Relaxed crystal structures

Tl2CrCl5 (P4/mmm), relaxed in r2SCAN+U:
{"group": "P4/mmm", "cell": {"a": 7.005, "c": 4.717}, "sites": [["Tl", "2e", 0, 0.5, 0.5], ["Cr", "1a", 0, 0, 0], ["Cl", "1b", 0, 0, 0.5], ["Cl", "4j", 0.2369, 0.2369, 0]]}

Tl2NiCrCl6 (P4/mmm), relaxed in r2SCAN+U:
{"group": "P4/mmm", "cell": {"a": 4.895, "c": 9.847}, "sites": [["Tl", "2h", 0.5, 0.5, 0.2391], ["Ni", "1a", 0, 0, 0], ["Cr", "1b", 0, 0, 0.5], ["Cl", "2f", 0, 0.5, 0], ["Cl", "2e", 0, 0.5, 0.5], ["Cl", "2g", 0, 0, 0.246]]}

CrWCl6 (P2/m), relaxed in r2SCAN+U:
{"group": "P2/m", "cell": {"a": 6.365, "b": 7.181, "c": 6.096, "beta": 94.08}, "sites": [["Cr", "1a", 0, 0, 0], ["W", "1c", 0, 0, 0.5], ["Cl", "2m", 0.295, 0, 0.2587], ["Cl", "4o", -0.1468, 0.2259, 0.2259]]}

TlCrVCl6 (C2/m), relaxed in r2SCAN+U:
{"group": "C2/m", "cell": {"a": 8.194, "b": 10.049, "c": 6.095, "beta": 103.88}, "sites": [["Tl", "2a", 0, 0, 0], ["Cr", "2b", 0, 0.5, 0], ["V", "2d", 0, 0.5, 0.5], ["Cl", "4i", 0.2621, 0, 0.6861], ["Cl", "8j", 0.118, 0.339, 0.8013]]}
